Relaxed point defects in ScGaS3 (Pnma)

Each is one defect in a periodic cell, named by the atoms that it adds and removes. Nearby atoms may have rearranged, and its site needn't be the most stable one. Unless it was free, the lattice is the bulk crystal's, which may come from another functional.

Sn in place of one Ga atom (Ga11S36Sc12Sn, charge -1), loosely relaxed in r2SCAN:
60
Lattice="10.0766 0 0 0 11.126 0 0 0 12.3475" pbc="T T T"
S 9.181 2.83 1.219
S 9.245 6.489 1.16
S 9.188 10.146 1.218
Sc 0.886 0.926 1.385
S 2.679 2.754 1.445
Sc 1.014 4.636 1.375
S 2.729 6.487 1.433
Sc 1.017 8.34 1.382
S 2.68 10.227 1.447
S 5.988 0.92 2.09
S 5.987 4.65 2.087
S 5.983 8.327 2.085
Ga 7.291 2.79 2.442
Ga 7.341 6.488 2.41
Ga 7.297 10.178 2.44
Ga 2.294 2.77 3.691
Ga 2.306 6.489 3.673
Ga 2.296 10.206 3.692
S 0.978 4.643 4.002
S 0.975 8.338 4.006
S 0.966 0.924 4.052
S 7.761 6.489 4.636
Sc 6.009 0.926 4.721
S 7.733 2.777 4.668
Sc 6.036 4.637 4.723
Sc 6.038 8.342 4.719
S 7.734 10.205 4.666
S 4.186 6.49 4.931
S 4.174 2.78 4.956
S 4.177 10.2 4.954
S 5.893 0.927 7.314
S 5.909 4.675 7.302
S 5.91 8.305 7.298
S 2.303 4.625 7.606
Sc 4.004 6.49 7.569
S 2.304 8.354 7.606
Sc 4.048 2.786 7.672
Sc 4.05 10.194 7.668
S 2.49 0.926 8.179
S 9.076 2.777 8.3
S 9.117 6.488 8.254
S 9.077 10.201 8.294
Ga 7.749 0.925 8.6
Ga 7.764 4.649 8.61
Ga 7.766 8.331 8.604
Ga 2.773 4.652 9.836
Ga 2.777 8.328 9.835
S 4.477 3.192 10.103
S 4.481 9.791 10.097
S 4.058 6.489 10.173
Sn 3.295 0.928 10.709
S 7.22 0.916 10.819
S 7.388 8.28 10.848
Sc 8.983 2.75 10.926
S 7.385 4.701 10.854
Sc 9.143 6.491 10.863
Sc 8.998 10.225 10.924
S 0.875 4.582 11.1
S 0.882 8.399 11.106
S 0.589 0.932 11.206

Sn in place of one Ga atom (Ga11S36Sc12Sn, atomic moments summing to 0.7 μB), relaxed in r2SCAN:
60
Lattice="10.0766 0 0 0 11.126 0 0 0 12.3475" pbc="T T T"
S 9.195 2.818 1.218
S 9.246 6.49 1.175
S 9.2 10.16 1.219
Sc 1.017 4.635 1.408
S 2.729 6.487 1.449
Sc 1.021 8.343 1.413
Sc 0.914 0.927 1.476
S 2.685 2.749 1.465
S 2.687 10.234 1.464
S 5.995 0.922 2.105
S 5.995 4.65 2.1
S 5.989 8.33 2.098
Ga 7.303 2.789 2.444
Ga 7.345 6.49 2.421
Ga 7.307 10.182 2.444
Ga 2.308 2.781 3.711
Ga 2.317 6.488 3.689
Ga 2.308 10.204 3.711
S 0.987 4.642 4.03
S 0.99 8.341 4.032
S 0.987 0.929 4.096
Sc 6.054 0.926 4.725
S 7.757 2.783 4.674
Sc 6.064 4.643 4.719
S 7.78 6.489 4.653
Sc 6.064 8.336 4.715
S 7.758 10.198 4.674
S 4.203 6.49 4.944
S 4.205 2.784 4.953
S 4.206 10.196 4.951
S 5.897 0.927 7.344
S 5.913 4.662 7.331
S 5.915 8.315 7.328
Sc 4.072 2.81 7.589
S 2.321 4.629 7.619
Sc 4.029 6.488 7.564
S 2.323 8.348 7.617
Sc 4.075 10.167 7.585
S 2.413 0.924 7.857
S 9.108 2.774 8.307
S 9.129 6.485 8.272
S 9.102 10.203 8.305
Ga 7.771 0.927 8.611
Ga 7.79 4.641 8.608
Ga 7.792 8.332 8.606
Ga 2.742 4.671 9.853
Ga 2.744 8.307 9.85
S 4.346 3.054 10.164
S 4.069 6.488 10.191
S 4.345 9.927 10.158
Sn 3.003 0.929 10.287
S 7.265 0.921 10.836
S 7.359 4.682 10.847
S 7.36 8.297 10.843
Sc 8.986 2.775 10.931
Sc 9.108 6.489 10.891
Sc 8.994 10.202 10.931
S 0.857 4.595 11.117
S 0.862 8.383 11.121
S 0.647 0.929 11.246

Sn in place of one Ga atom (Ga23S72Sc24Sn, charge +1), relaxed in r2SCAN:
120
Lattice="-10.0766 -11.126 0 10.0766 -11.126 0 -10.0766 0 12.3475" pbc="T T T"
S -0.828 -19.47 1.209
S -0.83 -15.761 1.207
S -0.841 -12.059 1.217
S -0.841 -8.34 1.216
S -0.83 -4.638 1.207
S -0.828 -0.929 1.209
Sc 1.035 -17.617 1.413
Sc 1.031 -13.912 1.43
S -7.331 -12.055 1.449
Sc -9.044 -10.2 1.408
S -7.331 -8.345 1.448
Sc 1.032 -6.487 1.429
Sc 1.035 -2.783 1.413
S 2.745 -15.757 1.455
S 2.723 -12.037 1.471
Sc 1 -10.2 1.528
S 2.723 -8.363 1.47
S 2.745 -4.642 1.455
S -4.044 -17.62 2.122
S -4.051 -13.913 2.122
S -4.051 -10.2 2.134
S 6.034 -10.2 2.126
S -4.051 -6.487 2.122
S -4.044 -2.779 2.121
Ga -2.717 -19.473 2.466
Ga -2.721 -15.767 2.463
Ga -2.731 -12.059 2.471
Ga -2.731 -8.341 2.47
Ga -2.721 -4.633 2.462
Ga -2.717 -0.927 2.466
Ga -7.751 -15.762 3.696
Ga 2.326 -15.764 3.696
Ga -7.761 -12.056 3.682
Ga 2.323 -12.059 3.721
Ga -7.761 -8.346 3.682
Ga 2.324 -8.341 3.72
S -9.076 -13.908 4.037
S 0.997 -13.912 4.046
S -9.077 -10.2 4.041
S -9.075 -6.493 4.037
S 0.997 -6.488 4.045
S 1 -10.199 4.103
Sc -3.996 -21.326 4.749
S -2.286 -19.473 4.706
Sc -3.998 -17.625 4.742
S -2.284 -15.77 4.702
Sc -3.989 -13.926 4.733
S -12.363 -12.054 4.706
S -2.289 -12.059 4.709
Sc -3.983 -10.2 4.744
S -2.289 -8.341 4.708
Sc -3.989 -6.474 4.733
S -2.284 -4.63 4.701
Sc -3.997 -2.776 4.742
S -5.857 -12.058 4.934
S -5.857 -8.342 4.935
S -5.86 -19.473 4.96
S -5.861 -15.765 4.951
S 4.217 -12.053 4.96
S -5.861 -4.634 4.951
S -4.216 -17.626 7.378
S -4.201 -13.937 7.375
S -14.291 -10.201 7.385
S -4.227 -10.201 7.395
S -4.201 -6.465 7.375
S -4.216 -2.775 7.378
Sc -6.024 -12.119 7.507
Sc -6.024 -8.283 7.507
Sc -6.083 -19.483 7.589
S -7.799 -17.625 7.626
Sc -6.079 -15.794 7.571
S -7.791 -13.91 7.621
S -7.762 -10.201 7.584
S 2.277 -10.201 7.633
S -7.791 -6.492 7.622
Sc -6.079 -4.608 7.571
S -7.799 -2.777 7.626
Sc -6.083 -0.919 7.588
S -11.073 -15.762 8.304
S -0.996 -15.764 8.304
S -11.088 -12.054 8.336
S -0.998 -12.051 8.299
S -11.088 -8.346 8.335
S -0.998 -8.35 8.299
Ga -12.412 -13.92 8.64
Ga -2.313 -13.906 8.645
Ga -2.321 -10.2 8.644
Ga -12.412 -6.479 8.639
Ga -2.313 -6.494 8.644
Ga -12.42 -10.2 8.658
Ga -7.371 -21.327 9.871
Ga -7.378 -17.642 9.865
Ga -7.404 -13.971 9.855
Sn -7.343 -10.201 9.947
Ga -7.403 -6.431 9.856
Ga -7.378 -2.76 9.865
S -6.043 -19.479 10.213
S -6.058 -15.781 10.203
S -5.955 -12.159 10.221
S -16.119 -12.05 10.212
S -5.955 -8.244 10.221
S -6.056 -4.621 10.203
Sc -11.118 -19.476 10.931
S -12.837 -17.625 10.878
Sc -11.123 -15.778 10.929
S -12.868 -13.943 10.879
S -2.761 -13.902 10.878
Sc -11.202 -12.095 10.946
Sc -1.042 -12.051 10.931
S -12.863 -10.2 10.899
S -2.764 -10.2 10.878
Sc -11.202 -8.306 10.946
S -12.868 -6.458 10.879
Sc -11.123 -4.623 10.929
S -9.26 -21.327 11.127
S -9.259 -17.619 11.128
S -9.268 -13.89 11.129
S -9.268 -6.511 11.129
S -9.26 -2.783 11.127
S -9.346 -10.2 11.22

Sn in place of one Ga atom (Ga11S36Sc12Sn, atomic moments summing to 0.7 μB), relaxed in HSE06:
60
Lattice="10.0766 0 0 0 11.126 0 0 0 12.3475" pbc="T T T"
S 9.2 2.819 1.212
S 9.246 6.49 1.171
S 9.202 10.161 1.212
Sc 1.016 4.637 1.411
S 2.721 6.491 1.45
Sc 1.017 8.343 1.413
Sc 0.911 0.927 1.472
S 2.677 2.747 1.458
S 2.677 10.235 1.459
S 6.004 0.925 2.112
S 6 4.645 2.103
S 5.995 8.335 2.102
Ga 7.313 2.79 2.449
Ga 7.343 6.49 2.417
Ga 7.314 10.184 2.449
Ga 2.304 2.776 3.707
Ga 2.315 6.49 3.691
Ga 2.303 10.202 3.708
S 0.989 4.64 4.023
S 0.988 8.34 4.025
S 0.981 0.927 4.085
S 7.772 6.49 4.649
Sc 6.05 0.926 4.722
S 7.751 2.782 4.681
Sc 6.061 4.642 4.714
Sc 6.061 8.337 4.713
S 7.751 10.199 4.68
S 4.206 6.49 4.945
S 4.203 2.783 4.953
S 4.203 10.196 4.952
S 5.896 0.925 7.342
S 5.91 4.663 7.329
S 5.911 8.314 7.329
Sc 4.072 2.807 7.595
S 2.326 4.627 7.617
Sc 4.029 6.489 7.567
S 2.326 8.349 7.616
Sc 4.073 10.169 7.594
S 2.425 0.923 7.886
S 9.1 2.778 8.311
S 9.127 6.487 8.273
S 9.097 10.199 8.311
Ga 7.772 0.928 8.609
Ga 7.787 4.645 8.611
Ga 7.787 8.331 8.611
Ga 2.743 4.67 9.851
Ga 2.744 8.308 9.85
S 4.345 3.053 10.158
S 4.067 6.488 10.182
S 4.346 9.924 10.155
Sn 3.022 0.926 10.308
S 7.275 0.921 10.834
S 7.362 8.298 10.849
Sc 8.993 2.776 10.926
S 7.361 4.679 10.85
Sc 9.109 6.489 10.884
Sc 8.998 10.2 10.926
S 0.858 4.597 11.117
S 0.86 8.382 11.12
S 0.653 0.927 11.239

Sn in place of one Ga atom (Ga11S36Sc12Sn, charge -1), relaxed in HSE06:
60
Lattice="10.0766 0 0 0 11.126 0 0 0 12.3475" pbc="T T T"
S 9.184 2.832 1.215
S 9.243 6.49 1.156
S 9.185 10.146 1.215
Sc 0.878 0.926 1.387
S 2.666 2.747 1.447
Sc 1.01 4.637 1.382
S 2.717 6.49 1.437
Sc 1.011 8.342 1.386
S 2.666 10.233 1.448
S 5.993 0.926 2.094
S 5.988 4.647 2.092
S 5.984 8.332 2.091
Ga 7.299 2.793 2.446
Ga 7.335 6.49 2.402
Ga 7.298 10.182 2.445
Ga 2.289 2.765 3.696
Ga 2.3 6.489 3.677
Ga 2.29 10.212 3.696
S 0.953 0.926 4.044
S 0.976 4.639 4.001
S 0.975 8.341 4.003
S 7.751 6.49 4.631
Sc 6.006 0.925 4.716
S 7.725 2.777 4.674
Sc 6.033 4.636 4.716
Sc 6.033 8.341 4.715
S 7.725 10.203 4.673
S 4.185 6.489 4.932
S 4.174 2.78 4.958
S 4.174 10.198 4.957
S 5.894 0.926 7.308
S 5.907 4.674 7.297
S 5.908 8.304 7.297
S 2.314 4.622 7.604
Sc 4.008 6.49 7.572
S 2.315 8.356 7.602
Sc 4.052 2.783 7.677
Sc 4.053 10.196 7.675
S 2.505 0.925 8.193
S 9.117 6.488 8.249
S 9.072 2.778 8.302
S 9.074 10.199 8.298
Ga 7.747 0.925 8.597
Ga 7.763 4.65 8.606
Ga 7.765 8.328 8.604
Ga 2.773 4.647 9.836
Ga 2.774 8.332 9.835
S 4.482 3.194 10.097
S 4.484 9.785 10.093
S 4.05 6.489 10.165
Sn 3.321 0.925 10.72
S 7.228 0.918 10.816
S 7.399 8.283 10.85
Sc 8.994 2.745 10.92
S 7.397 4.696 10.851
Sc 9.15 6.491 10.852
Sc 9.003 10.23 10.918
S 0.874 4.581 11.104
S 0.879 8.4 11.108
S 0.601 0.929 11.207
